Relaxed crystal structures

Zn3ZrS5 (P63/mmc), relaxed in r2SCAN+rVV10:
{"group": "P6_3/mmc", "cell": {"a": 3.809, "c": 30.387}, "sites": [["Zn", "2c", "1/3", "2/3", 0.25], ["Zn", "4f", "1/3", "2/3", 0.6358], ["Zr", "2a", 0, 0, 0], ["S", "2b", 0, 0, 0.25], ["S", "4f", "1/3", "2/3", 0.1482], ["S", "4f", "1/3", "2/3", 0.5458]]}

Zn3ZrS5 (Pmma), relaxed in r2SCAN+rVV10:
{"group": "Pmma", "cell": {"a": 17.269, "b": 3.723, "c": 5.645}, "sites": [["Zr", "2a", 0, 0, 0], ["S", "4i", 0.1395, 0, 0.7836], ["S", "4j", 0.0469, 0.5, 0.2598], ["Zn", "4j", 0.1457, 0.5, 0.5392], ["S", "2f", 0.25, 0.5, 0.2798], ["Zn", "2e", 0.25, 0, 0.0323]]}

Zn3ZrS5 (C2/m), relaxed in r2SCAN+rVV10:
{"group": "C2/m", "cell": {"a": 32.535, "b": 3.705, "c": 6.239, "beta": 87.01}, "sites": [["Zn", "4i", 0.9628, 0, 0.8483], ["S", "4i", 0.9658, 0, 0.2226], ["S", "4i", 0.4296, 0, 0.725], ["Zn", "4i", 0.4306, 0, 0.3526], ["S", "4i", 0.364, 0, 0.2434], ["Zn", "4i", 0.364, 0, 0.8825], ["S", "4i", 0.8269, 0, 0.7428], ["Zr", "4i", 0.3006, 0, 0.481], ["S", "4i", 0.768, 0, 0.2733]]}

Zn3ZrS5 (Pnma), relaxed in r2SCAN+rVV10:
{"group": "Pnma", "cell": {"a": 70.377, "b": 3.728, "c": 5.56}, "sites": [["Zr", "4c", 0.0227, 0.25, 0.0005], ["Zr", "4c", 0.068, 0.75, 0.0316], ["S", "4c", 0.0078, 0.75, 0.7457], ["S", "4c", 0.0368, 0.75, 0.2617], ["S", "4c", 0.0541, 0.25, 0.7657], ["S", "4c", 0.0806, 0.25, 0.2845], ["S", "4c", 0.1022, 0.75, 0.8017], ["Zn", "4c", 0.1052, 0.25, 0.5588], ["S", "4c", 0.1308, 0.25, 0.2994], ["Zn", "4c", 0.1292, 0.75, 0.0501], ["S", "4c", 0.1563, 0.75, 0.8022], ["Zn", "4c", 0.1572, 0.25, 0.5513], ["S", "4c", 0.1836, 0.25, 0.3007], ["Zn", "4c", 0.1831, 0.75, 0.0496], ["S", "4c", 0.2099, 0.75, 0.8014], ["Zn", "4c", 0.2102, 0.25, 0.5503], ["S", "4c", 0.2368, 0.25, 0.3011], ["Zn", "4c", 0.2365, 0.75, 0.05]]}

Zn3ZrS5 (Pmn21), relaxed in r2SCAN+rVV10:
{"group": "Pmn2_1", "cell": {"a": 3.731, "b": 70.523, "c": 5.546}, "sites": [["Zr", "2a", 0, 0.0228, 0.99], ["Zr", "2a", 0.5, 0.068, 1.0025], ["Zr", "2a", 0, 0.1133, 0.0017], ["Zr", "2a", 0.5, 0.1585, 0.0323], ["S", "2a", 0.5, 0.0081, 0.7441], ["S", "2a", 0.5, 0.0374, 0.2487], ["S", "2a", 0, 0.0533, 0.7447], ["S", "2a", 0, 0.0829, 0.2572], ["S", "2a", 0.5, 0.0983, 0.7471], ["S", "2a", 0.5, 0.1274, 0.2632], ["S", "2a", 0, 0.1446, 0.7663], ["S", "2a", 0, 0.1711, 0.2853], ["S", "2a", 0.5, 0.1927, 0.8029], ["Zn", "2a", 0, 0.1956, 0.5599], ["S", "2a", 0, 0.2213, 0.3004], ["Zn", "2a", 0.5, 0.2196, 0.0509], ["S", "2a", 0.5, 0.2467, 0.8031], ["Zn", "2a", 0, 0.2476, 0.5521], ["S", "2a", 0, 0.274, 0.3015], ["Zn", "2a", 0.5, 0.2735, 0.0504], ["S", "2a", 0.5, 0.3002, 0.8022], ["Zn", "2a", 0, 0.3005, 0.5511], ["S", "2a", 0, 0.3271, 0.3017], ["Zn", "2a", 0.5, 0.3269, 0.0506], ["S", "2a", 0.5, 0.3536, 0.8018], ["Zn", "2a", 0, 0.3537, 0.5507], ["S", "2a", 0, 0.3802, 0.3016], ["Zn", "2a", 0.5, 0.3802, 0.0505], ["S", "2a", 0.5, 0.4068, 0.8016], ["Zn", "2a", 0, 0.4069, 0.5505], ["S", "2a", 0, 0.4335, 0.3016], ["Zn", "2a", 0.5, 0.4335, 0.0504], ["S", "2a", 0.5, 0.4601, 0.8015], ["Zn", "2a", 0, 0.4601, 0.5504], ["S", "2a", 0, 0.4867, 0.3015], ["Zn", "2a", 0.5, 0.4867, 0.0504]]}

Zn3ZrS5 (Pmc21), relaxed in r2SCAN+rVV10:
{"group": "Pmc2_1", "cell": {"a": 3.747, "b": 63.271, "c": 6.279}, "sites": [["Zn", "2a", 0, 0.0173, 0.1307], ["S", "2a", 0, 0.0172, 0.5022], ["Zn", "2b", 0.5, 0.0347, 0.6307], ["S", "2b", 0.5, 0.0348, 0.0022], ["Zn", "2b", 0.5, 0.0693, 0.1307], ["S", "2b", 0.5, 0.0692, 0.5022], ["Zn", "2a", 0, 0.0867, 0.6307], ["S", "2a", 0, 0.0868, 0.0022], ["Zn", "2a", 0, 0.1212, 0.1308], ["S", "2a", 0, 0.1212, 0.5023], ["Zn", "2b", 0.5, 0.1387, 0.6307], ["S", "2b", 0.5, 0.1387, 0.0022], ["Zn", "2b", 0.5, 0.1732, 0.1307], ["S", "2b", 0.5, 0.1733, 0.5023], ["Zn", "2a", 0, 0.1908, 0.631], ["S", "2a", 0, 0.1906, 0.0023], ["Zn", "2a", 0, 0.2251, 0.1296], ["S", "2a", 0, 0.2254, 0.502], ["Zn", "2b", 0.5, 0.2427, 0.6323], ["S", "2b", 0.5, 0.2424, 0.0032], ["Zn", "2b", 0.5, 0.2774, 0.125], ["S", "2b", 0.5, 0.2778, 0.5038], ["Zn", "2a", 0, 0.2896, 0.6736], ["S", "2a", 0, 0.2952, 0.0217], ["S", "2a", 0, 0.3367, 0.5769], ["S", "2b", 0.5, 0.3384, 0.072], ["Zr", "2a", 0, 0.361, 0.912], ["Zr", "2b", 0.5, 0.3596, 0.4079], ["S", "2a", 0, 0.3828, 0.2512], ["S", "2b", 0.5, 0.3831, 0.7416], ["S", "2a", 0, 0.43, 0.5845], ["S", "2b", 0.5, 0.43, 0.0847], ["Zr", "2a", 0, 0.4527, 0.9206], ["Zr", "2b", 0.5, 0.4528, 0.4206], ["S", "2a", 0, 0.4755, 0.256], ["S", "2b", 0.5, 0.4754, 0.7563]]}

Zn3ZrS5 (P3m1), relaxed in r2SCAN+rVV10:
{"group": "P3m1", "cell": {"a": 3.748, "c": 121.372}, "sites": [["S", "1b", "1/3", "2/3", 0], ["Zr", "1a", 0, 0, 0.0115], ["S", "1c", "2/3", "1/3", 0.0232], ["S", "1b", "1/3", "2/3", 0.0476], ["Zr", "1a", 0, 0, 0.0592], ["S", "1c", "2/3", "1/3", 0.0708], ["S", "1b", "1/3", "2/3", 0.0954], ["Zr", "1a", 0, 0, 0.107], ["S", "1c", "2/3", "1/3", 0.1186], ["S", "1b", "1/3", "2/3", 0.1432], ["Zr", "1a", 0, 0, 0.1548], ["S", "1c", "2/3", "1/3", 0.1664], ["S", "1b", "1/3", "2/3", 0.191], ["Zr", "1a", 0, 0, 0.2026], ["S", "1c", "2/3", "1/3", 0.2142], ["S", "1b", "1/3", "2/3", 0.2388], ["Zr", "1a", 0, 0, 0.2504], ["S", "1c", "2/3", "1/3", 0.262], ["S", "1b", "1/3", "2/3", 0.2866], ["Zr", "1a", 0, 0, 0.2982], ["S", "1c", "2/3", "1/3", 0.3098], ["S", "1b", "1/3", "2/3", 0.3343], ["Zr", "1a", 0, 0, 0.3457], ["S", "1c", "2/3", "1/3", 0.3581], ["Zn", "1c", "2/3", "1/3", 0.3773], ["S", "1a", 0, 0, 0.3838], ["Zn", "1a", 0, 0, 0.403], ["S", "1b", "1/3", "2/3", 0.4095], ["Zn", "1b", "1/3", "2/3", 0.4287], ["S", "1c", "2/3", "1/3", 0.4353], ["Zn", "1c", "2/3", "1/3", 0.4544], ["S", "1a", 0, 0, 0.461], ["Zn", "1a", 0, 0, 0.4802], ["S", "1b", "1/3", "2/3", 0.4868], ["Zn", "1b", "1/3", "2/3", 0.5059], ["S", "1c", "2/3", "1/3", 0.5125], ["Zn", "1c", "2/3", "1/3", 0.5317], ["S", "1a", 0, 0, 0.5383], ["Zn", "1a", 0, 0, 0.5574], ["S", "1b", "1/3", "2/3", 0.564], ["Zn", "1b", "1/3", "2/3", 0.5832], ["S", "1c", "2/3", "1/3", 0.5897], ["Zn", "1c", "2/3", "1/3", 0.6089], ["S", "1a", 0, 0, 0.6155], ["Zn", "1a", 0, 0, 0.6347], ["S", "1b", "1/3", "2/3", 0.6412], ["Zn", "1b", "1/3", "2/3", 0.6604], ["S", "1c", "2/3", "1/3", 0.667], ["Zn", "1c", "2/3", "1/3", 0.6861], ["S", "1a", 0, 0, 0.6927], ["Zn", "1a", 0, 0, 0.7119], ["S", "1b", "1/3", "2/3", 0.7184], ["Zn", "1b", "1/3", "2/3", 0.7376], ["S", "1c", "2/3", "1/3", 0.7442], ["Zn", "1c", "2/3", "1/3", 0.7634], ["S", "1a", 0, 0, 0.7699], ["Zn", "1a", 0, 0, 0.7891], ["S", "1b", "1/3", "2/3", 0.7957], ["Zn", "1b", "1/3", "2/3", 0.8148], ["S", "1c", "2/3", "1/3", 0.8214], ["Zn", "1c", "2/3", "1/3", 0.8406], ["S", "1a", 0, 0, 0.8472], ["Zn", "1a", 0, 0, 0.8663], ["S", "1b", "1/3", "2/3", 0.8729], ["Zn", "1b", "1/3", "2/3", 0.8921], ["S", "1c", "2/3", "1/3", 0.8986], ["Zn", "1c", "2/3", "1/3", 0.9178], ["S", "1a", 0, 0, 0.9243], ["Zn", "1a", 0, 0, 0.9436], ["S", "1b", "1/3", "2/3", 0.95], ["Zn", "1b", "1/3", "2/3", 0.9695], ["S", "1c", "2/3", "1/3", 0.9759]]}

Zn3ZrS5 (P31m), relaxed in r2SCAN+rVV10:
{"group": "P31m", "cell": {"a": 6.501, "c": 15.142}, "sites": [["S", "3c", 0.3244, 0, 0], ["Zr", "1a", 0, 0, 0.1108], ["S", "3c", 0.6631, 0, 0.191], ["Zr", "2b", "1/3", "2/3", 0.2884], ["S", "3c", 0.3481, 0, 0.3777], ["Zn", "3c", 0.3362, 0, 0.5298], ["S", "1a", 0, 0, 0.5816], ["S", "2b", "1/3", "2/3", 0.584], ["Zn", "1a", 0, 0, 0.7355], ["Zn", "2b", "1/3", "2/3", 0.736], ["S", "3c", 0.6654, 0, 0.7893], ["Zn", "3c", 0.6647, 0, 0.9416]]}

Zn3ZrS5 (P3m1), no spin, relaxed in r2SCAN+rVV10:
{"group": "P3m1", "cell": {"a": 3.746, "c": 60.698}, "sites": [["S", "1b", "1/3", "2/3", 0], ["Zr", "1a", 0, 0, 0.023], ["S", "1c", "2/3", "1/3", 0.0464], ["S", "1b", "1/3", "2/3", 0.0952], ["Zr", "1a", 0, 0, 0.1183], ["S", "1c", "2/3", "1/3", 0.1417], ["S", "1b", "1/3", "2/3", 0.1907], ["Zr", "1a", 0, 0, 0.2138], ["S", "1c", "2/3", "1/3", 0.2372], ["S", "1b", "1/3", "2/3", 0.286], ["Zr", "1a", 0, 0, 0.3087], ["S", "1c", "2/3", "1/3", 0.3336], ["Zn", "1c", "2/3", "1/3", 0.372], ["S", "1a", 0, 0, 0.3849], ["Zn", "1a", 0, 0, 0.4234], ["S", "1b", "1/3", "2/3", 0.4364], ["Zn", "1b", "1/3", "2/3", 0.4749], ["S", "1c", "2/3", "1/3", 0.4879], ["Zn", "1c", "2/3", "1/3", 0.5264], ["S", "1a", 0, 0, 0.5394], ["Zn", "1a", 0, 0, 0.5779], ["S", "1b", "1/3", "2/3", 0.5909], ["Zn", "1b", "1/3", "2/3", 0.6294], ["S", "1c", "2/3", "1/3", 0.6424], ["Zn", "1c", "2/3", "1/3", 0.6809], ["S", "1a", 0, 0, 0.6939], ["Zn", "1a", 0, 0, 0.7324], ["S", "1b", "1/3", "2/3", 0.7454], ["Zn", "1b", "1/3", "2/3", 0.7838], ["S", "1c", "2/3", "1/3", 0.7968], ["Zn", "1c", "2/3", "1/3", 0.8353], ["S", "1a", 0, 0, 0.8483], ["Zn", "1a", 0, 0, 0.8869], ["S", "1b", "1/3", "2/3", 0.8997], ["Zn", "1b", "1/3", "2/3", 0.9387], ["S", "1c", "2/3", "1/3", 0.9515]]}

Zn3ZrS5 (Pmn21), no spin, relaxed in r2SCAN+rVV10:
{"group": "Pmn2_1", "cell": {"a": 3.731, "b": 35.18, "c": 5.565}, "sites": [["Zr", "2a", 0, 0.0457, 0.99], ["Zr", "2a", 0.5, 0.1361, 0.0337], ["S", "2a", 0.5, 0.0165, 0.7429], ["S", "2a", 0.5, 0.073, 0.2535], ["S", "2a", 0, 0.109, 0.766], ["S", "2a", 0, 0.1611, 0.2873], ["S", "2a", 0.5, 0.2046, 0.8038], ["Zn", "2a", 0, 0.2104, 0.561], ["S", "2a", 0, 0.2617, 0.3015], ["Zn", "2a", 0.5, 0.2585, 0.0523], ["S", "2a", 0.5, 0.3127, 0.8042], ["Zn", "2a", 0, 0.3145, 0.5535], ["S", "2a", 0, 0.3673, 0.3028], ["Zn", "2a", 0.5, 0.3662, 0.0519], ["S", "2a", 0.5, 0.4198, 0.8035], ["Zn", "2a", 0, 0.4204, 0.5526], ["S", "2a", 0, 0.4736, 0.3032], ["Zn", "2a", 0.5, 0.4731, 0.0523]]}

Zn3ZrS5 (Pmma), relaxed in r2SCAN:
{"group": "Pmma", "cell": {"a": 17.341, "b": 3.738, "c": 5.665}, "sites": [["Zr", "2a", 0, 0, 0], ["S", "4i", 0.1395, 0, 0.7824], ["S", "4j", 0.047, 0.5, 0.2583], ["Zn", "4j", 0.1457, 0.5, 0.5381], ["S", "2f", 0.25, 0.5, 0.2791], ["Zn", "2e", 0.25, 0, 0.0315]]}

Zn3ZrS5 (Pmn21), no spin, relaxed in r2SCAN+rVV10:
{"group": "Pmn2_1", "cell": {"a": 3.747, "b": 70.565, "c": 5.472}, "sites": [["Zr", "2a", 0, 0.0198, 0.4711], ["Zr", "2a", 0.5, 0.0663, 0.5213], ["Zr", "2a", 0, 0.1115, 0.5231], ["Zr", "2a", 0.5, 0.1568, 0.495], ["S", "2a", 0, 0.0058, 0.962], ["S", "2a", 0.5, 0.0378, 0.2477], ["S", "2a", 0, 0.0491, 0.7521], ["S", "2a", 0, 0.0814, 0.2638], ["S", "2a", 0.5, 0.0965, 0.7797], ["S", "2a", 0.5, 0.1257, 0.2609], ["S", "2a", 0, 0.1428, 0.7619], ["S", "2a", 0, 0.1695, 0.2409], ["S", "2a", 0.5, 0.1912, 0.7226], ["Zn", "2a", 0, 0.1942, 0.9663], ["S", "2a", 0, 0.2199, 0.2259], ["Zn", "2a", 0.5, 0.2183, 0.4757], ["S", "2a", 0.5, 0.2455, 0.7231], ["Zn", "2a", 0, 0.2464, 0.9744], ["S", "2a", 0, 0.2729, 0.2247], ["Zn", "2a", 0.5, 0.2724, 0.476], ["S", "2a", 0.5, 0.2993, 0.7238], ["Zn", "2a", 0, 0.2996, 0.9752], ["S", "2a", 0, 0.3262, 0.2242], ["Zn", "2a", 0.5, 0.3261, 0.4756], ["S", "2a", 0.5, 0.3529, 0.724], ["Zn", "2a", 0, 0.353, 0.9754], ["S", "2a", 0, 0.3797, 0.2242], ["Zn", "2a", 0.5, 0.3796, 0.4755], ["S", "2a", 0.5, 0.4064, 0.7241], ["Zn", "2a", 0, 0.4064, 0.9755], ["S", "2a", 0, 0.4331, 0.2241], ["Zn", "2a", 0.5, 0.4331, 0.4755], ["S", "2a", 0.5, 0.4599, 0.7241], ["Zn", "2a", 0, 0.4599, 0.9755], ["S", "2a", 0, 0.4866, 0.2241], ["Zn", "2a", 0.5, 0.4866, 0.4755]]}
